Relaxed point defects in LaWN3 (R3c)

Each is one defect in a periodic cell, named by the atoms that it adds and removes. Nearby atoms may have rearranged, and its site needn't be the most stable one. Unless it was free, the lattice is the bulk crystal's, which may come from another functional.

One interstitial H atom (HLa12N36W12, charge +1), loosely relaxed in r2SCAN:
61
Lattice="8.5209 1.6399 4.6413 5.6806 -6.5594 -4.6413 -2.8403 8.1993 -4.6413" pbc="T T T"
N 3.127 0.018 -6.726
N 6.987 2.264 -6.74
N 4.139 2.726 -6.691
N 0.277 4.934 -6.707
W 2.855 1.631 -5.836
La 5.622 3.235 -4.659
La 2.812 -1.557 -4.613
La 8.552 -1.617 -4.609
La 0.006 3.246 -4.608
La 11.354 3.242 -4.63
N 7.222 -3.829 -4.39
N 5.356 -1.667 -4.368
N 1.516 0.606 -4.43
N 7.184 0.581 -4.44
N 4.34 1.035 -4.363
N 2.551 3.291 -4.382
N -1.305 5.502 -4.401
N 4.404 5.515 -4.406
N 1.534 5.998 -4.36
N 4.398 -4.4 -4.34
N 10.033 1.032 -4.348
N 8.159 3.228 -4.326
W 5.687 -0.042 -3.513
W 2.86 4.921 -3.524
W 8.358 4.806 -3.39
La 5.672 -3.287 -2.331
La 2.864 1.607 -2.332
La 8.536 1.591 -2.292
La 0.012 6.584 -2.324
La 5.683 6.571 -2.287
N 8.808 -3.26 -2.102
N 6.98 -1.026 -2.092
N 0.317 1.671 -2.095
N 5.961 1.669 -2.1
N 4.148 3.889 -2.087
N 9.817 3.869 -2.096
N 1.317 4.38 -2.055
N 3.125 6.575 -2.088
N 12.647 -1.064 -2.042
N 4.148 -0.561 -2.015
N 9.828 -0.558 -1.994
N 6.997 4.395 -1.986
W 2.859 -1.662 -1.178
W 8.533 -1.66 -1.192
W 5.659 3.24 -1.171
W 0.104 3.293 -1.2
W 2.856 8.18 -1.178
H 12.361 -2.195 -0.358
La 5.694 -0.019 0.002
N 4.387 2.23 0.196
N 10.071 -2.252 0.281
N 2.525 0.015 0.274
N 8.231 -0.014 0.294
N 7.198 2.678 0.285
N 5.374 4.903 0.297
W 2.84 1.631 1.127
W 8.532 1.623 1.151
W 5.708 6.527 1.166
La 5.667 3.232 2.268
N 9.819 0.603 2.558
N 6.979 1.097 2.649

One interstitial H atom (HLa12N36W12, charge -1), loosely relaxed in r2SCAN:
61
Lattice="8.5209 1.6399 4.6413 5.6806 -6.5594 -4.6413 -2.8403 8.1993 -4.6413" pbc="T T T"
N 3.122 0.108 -6.844
N 7.009 2.3 -6.793
N 4.131 2.792 -6.655
W 2.796 1.626 -5.834
La 5.677 3.191 -4.681
La 8.504 -1.687 -4.618
La 2.836 -1.637 -4.616
N 4.32 5.48 -4.567
N 1.535 0.575 -4.52
N 7.183 0.598 -4.509
N 7.161 -3.865 -4.417
N 5.382 -1.658 -4.354
N 4.339 1.043 -4.396
N 10.031 1.051 -4.413
N 2.499 3.257 -4.386
N 8.226 3.274 -4.394
N 1.484 5.983 -4.399
W 5.683 -0.025 -3.519
W 8.565 4.909 -3.546
W 8.484 -5.021 -3.426
W 2.921 4.792 -3.425
H 6.245 4.57 -2.762
La 5.729 -3.262 -2.26
La 11.409 -3.31 -2.274
La 2.832 1.543 -2.335
La 8.526 1.621 -2.315
La 0.013 6.471 -2.328
N 3.147 -3.206 -2.206
N 8.846 -3.205 -2.191
N 0.268 1.733 -2.202
N 5.974 1.671 -2.165
N 4.159 3.916 -2.171
N 3.143 6.628 -2.171
La 5.71 6.729 -2.195
N 7.02 -0.979 -2.134
N 12.702 -0.912 -2.144
N 9.786 3.946 -2.136
N 4.182 -0.509 -1.998
N 9.844 -0.493 -2.011
N 1.345 4.42 -2.035
N 6.942 4.459 -2.042
W 8.555 -1.668 -1.18
W 2.854 8.151 -1.163
W 2.922 -1.711 -1.138
W 0.076 3.233 -1.141
W 5.609 3.057 -1.016
La 5.677 -0.129 0.035
La 8.482 4.924 0.023
La 5.676 9.783 0.002
N 12.854 -2.693 0.08
N 4.315 2.217 0.094
N 7.169 7.143 0.072
N 10.009 -2.235 0.242
N 7.199 2.709 0.19
N 2.537 -0.018 0.281
N 8.237 -0.018 0.279
N 5.364 4.885 0.31
W 8.515 1.585 1.168
W 5.684 6.486 1.185
N 9.87 0.726 2.508
N 7.023 1.126 2.574
